Relaxed crystal structures

Mn6Ga2N (P4/mmm), relaxed in r2SCAN:
{"group": "P4/mmm", "cell": {"a": 3.992, "c": 7.694}, "sites": [["Mn", "2e", 0, 0.5, 0.5], ["Mn", "2f", 0, 0.5, 0], ["Mn", "2g", 0, 0, 0.2588], ["Ga", "2h", 0.5, 0.5, 0.2608], ["N", "1a", 0, 0, 0]]}

Mn7GaN (P4mm), relaxed in r2SCAN:
{"group": "P4mm", "cell": {"a": 3.994, "c": 7.616}, "sites": [["N", "1a", 0, 0, 0], ["Mn", "2c", 0.5, 0, 0.9988], ["Mn", "1a", 0, 0, 0.2575], ["Mn", "1b", 0.5, 0.5, 0.2567], ["Mn", "2c", 0.5, 0, 0.4943], ["Mn", "1a", 0, 0, 0.7372], ["Ga", "1b", 0.5, 0.5, 0.7362]]}
